Relaxed point defects in ScCo2B2 (I4/mmm)

Each is one defect in a periodic cell, named by the atoms that it adds and removes. Nearby atoms may have rearranged, and its site needn't be the most stable one. Unless it was free, the lattice is the bulk crystal's, which may come from another functional.

Cu in place of one Sc atom (B32Co32CuSc15), relaxed in r2SCAN:
80
Lattice="6.919 6.919 0 -6.919 6.919 0 0 -6.919 8.4367" pbc="T T T"
Sc -3.456 3.462 0.001
Sc 0.003 3.459 0.001
Sc 3.462 3.46 0.001
Cu -6.907 6.926 0.002
Sc -3.458 6.921 0.001
Sc 0.003 6.921 0.001
Sc 3.465 6.921 0.001
Sc 0.003 10.383 0.001
B -1.739 1.744 1.01
B 1.744 1.743 1.012
B -5.174 5.179 1.011
B 5.18 5.179 1.01
B -1.728 5.19 1.058
B 1.733 5.19 1.058
B -1.728 8.651 1.058
B 1.734 8.651 1.057
Co 0.003 -1.694 2.068
Co -1.693 0.002 2.068
Co 1.7 0.002 2.07
Co -3.452 1.738 2.105
Co 0.003 1.698 2.07
Co 3.458 1.738 2.105
Co -5.18 3.466 2.105
Co -1.733 3.457 2.105
Co 1.739 3.457 2.105
Co 5.185 3.465 2.105
Co -3.461 5.184 2.105
Co 0.003 5.19 2.108
Co 3.467 5.184 2.105
Co -1.728 6.921 2.108
Co 1.734 6.921 2.108
Co 0.003 8.652 2.108
B 0.003 3.443 3.127
B -3.475 6.921 3.128
B 3.482 6.921 3.126
B 0.003 10.399 3.126
B 0.003 0.002 3.184
B -3.456 3.461 3.19
B 3.462 3.461 3.19
B 0.003 6.921 3.164
Sc -1.724 -1.725 4.215
Sc 1.73 -1.725 4.216
Sc -5.189 1.729 4.222
Sc -1.724 1.729 4.216
Sc 1.73 1.729 4.216
Sc -1.724 5.194 4.224
Sc 1.73 5.194 4.223
Sc -1.724 8.648 4.223
B -3.457 3.461 5.249
B 3.463 3.461 5.249
B 0.003 -3.477 5.312
B -3.475 0.002 5.311
B 0.003 0.002 5.275
B 3.482 0.002 5.312
B 0.003 3.48 5.313
B 0.003 6.921 5.256
Co -1.734 -3.462 6.334
Co -3.461 -1.735 6.334
Co 0.003 -1.729 6.33
Co -1.728 0.002 6.33
Co 1.734 0.002 6.33
Co -3.461 1.738 6.334
Co 0.003 1.733 6.33
Co 3.467 1.738 6.334
Co -5.18 3.457 6.334
Co -1.734 3.466 6.334
Co 1.739 3.466 6.334
Co -3.452 5.184 6.334
Co 0.003 -5.221 6.37
Co -5.219 0.002 6.369
Co 5.226 0.002 6.371
Co 0.003 5.225 6.371
B -1.728 -1.729 7.381
B 1.733 -1.729 7.381
B -5.175 1.743 7.427
B -1.728 1.732 7.381
B 1.734 1.732 7.381
B 5.18 1.744 7.428
B -1.739 5.179 7.429
B 1.745 5.179 7.428

Cu in place of one Co atom (B32Co31CuSc16), relaxed in r2SCAN:
80
Lattice="6.919 6.919 0 -6.919 6.919 0 0 -6.919 8.4367" pbc="T T T"
B -1.802 1.732 0.97
B 1.808 1.731 0.969
B -1.722 8.65 1.049
B 1.728 8.651 1.048
B -5.195 5.191 1.055
B -1.718 5.191 1.055
B 1.724 5.191 1.055
B 5.201 5.191 1.055
Co 0.003 -1.73 2.122
Co -1.712 0.016 2.11
Co 1.718 0.017 2.11
Cu 0.003 1.731 2.11
Co -1.712 3.447 2.11
Co 1.718 3.446 2.11
Co -5.188 3.459 2.11
Co -3.456 5.191 2.11
Co 0.003 5.193 2.121
Co 3.463 5.191 2.11
Co -1.725 6.923 2.11
Co 1.731 6.923 2.11
Co -3.455 8.65 2.099
Co 0.003 8.651 2.11
Co 3.461 8.65 2.099
Co -1.725 10.378 2.11
B -3.456 3.453 3.166
B 3.462 3.453 3.165
B -3.457 6.929 3.166
B 0.003 6.926 3.172
B 3.463 6.929 3.166
B 0.003 10.375 3.172
B 0.003 -0.074 3.251
B 0.003 3.537 3.251
Sc -5.194 1.732 4.225
Sc -1.755 1.732 4.236
Sc 1.76 1.732 4.237
Sc -5.176 5.179 4.226
Sc -1.737 5.203 4.226
Sc 1.743 5.203 4.225
Sc 5.182 5.179 4.226
Sc -1.719 8.651 4.225
B 0.003 0 5.224
B 0.003 3.463 5.224
B 0.003 -3.464 5.283
B -3.458 0.005 5.279
B 3.464 0.005 5.28
B -3.458 3.458 5.279
B 3.464 3.458 5.28
B 0.003 6.927 5.283
Co -1.726 -3.462 6.335
Co 1.732 -3.462 6.335
Co -3.457 -1.728 6.329
Co 0.003 -1.722 6.321
Co 3.463 -1.728 6.329
Co -5.187 0.006 6.335
Co -1.723 0.002 6.322
Co 1.729 0.002 6.322
Co 5.193 0.006 6.335
Co -3.462 1.732 6.336
Co 0.003 1.731 6.307
Co 3.469 1.732 6.336
Co -1.723 3.461 6.322
Co 1.729 3.461 6.322
Co 0.003 5.185 6.321
Co 0.003 -5.188 6.35
B -1.723 -1.726 7.378
B 1.729 -1.726 7.378
B -5.184 1.731 7.433
B -1.72 1.731 7.374
B 1.727 1.732 7.374
B 5.191 1.732 7.433
B -1.723 5.189 7.378
B 1.729 5.189 7.378
Sc -3.468 -3.447 8.432
Sc 0.003 -3.43 8.42
Sc -3.445 -0.009 8.432
Sc 0.003 0.01 8.433
Sc 3.451 -0.008 8.431
Sc -3.444 3.472 8.432
Sc 0.003 3.453 8.432
Sc 0.003 6.893 8.421

Cu in place of one B atom (B31Co32CuSc16), relaxed in r2SCAN:
80
Lattice="6.919 6.919 0 -6.919 6.919 0 0 -6.919 8.4367" pbc="T T T"
Sc 0.003 0.001 0.017
B -1.734 1.739 1.026
B 1.74 1.739 1.027
B -5.179 5.184 1.026
B -1.728 5.19 1.03
B 1.734 5.19 1.03
B 5.185 5.183 1.026
B -1.728 8.651 1.03
B 1.734 8.652 1.03
Co 0.003 1.777 2.044
Co -5.141 6.921 2.044
Co 5.146 6.921 2.044
Co 0.003 12.064 2.044
Co -1.728 3.468 2.098
Co 1.734 3.468 2.098
Co -3.45 5.189 2.098
Co 0.003 5.193 2.095
Co 3.456 5.189 2.098
Co -1.724 6.921 2.095
Co 1.73 6.921 2.095
Co 0.003 8.648 2.095
Co -3.45 8.652 2.098
Co 3.456 8.652 2.098
Co -1.728 10.374 2.098
Co 1.735 10.374 2.098
B -3.456 3.461 3.149
B 3.463 3.461 3.149
B 0.003 3.469 3.153
B -3.449 6.921 3.153
B 0.003 6.921 3.158
B 3.455 6.921 3.153
B 0.003 10.373 3.153
Cu 0.003 0.001 3.553
Sc -1.787 1.792 4.225
Sc 1.793 1.792 4.224
Sc -5.126 5.131 4.225
Sc 5.132 5.13 4.225
Sc -1.722 5.195 4.21
Sc 1.728 5.195 4.21
Sc -1.722 8.646 4.21
Sc 1.728 8.646 4.21
B 0.003 -3.475 5.273
B -3.474 0.002 5.273
B 3.48 0.002 5.273
B -3.456 3.461 5.269
B 0.003 3.479 5.273
B 3.462 3.461 5.269
B 0.003 6.921 5.254
B 0.003 0.002 5.527
Co -3.462 1.732 6.326
Co 3.468 1.732 6.326
Co -5.186 3.456 6.326
Co -1.727 3.467 6.326
Co 1.733 3.467 6.326
Co 5.192 3.456 6.326
Co -3.451 5.191 6.326
Co 0.003 5.199 6.324
Co 3.457 5.191 6.326
Co -1.719 6.921 6.324
Co 1.725 6.921 6.324
Co 0.003 8.643 6.324
Co 0.003 -1.757 6.366
Co -1.756 0.002 6.366
Co 1.762 0.002 6.366
Co 0.003 1.761 6.366
B -1.745 -1.746 7.405
B 1.751 -1.746 7.404
B -5.188 1.73 7.386
B -1.745 1.75 7.404
B 5.194 1.73 7.386
B 1.752 1.75 7.405
B -1.725 5.192 7.386
B 1.731 5.193 7.386
Sc -3.456 -3.458 8.432
Sc 0.003 -3.459 8.426
Sc -3.458 0.002 8.426
Sc 0.003 0.002 8.414
Sc 3.464 0.002 8.426
Sc -3.456 3.461 8.432
Sc 0.003 3.463 8.426
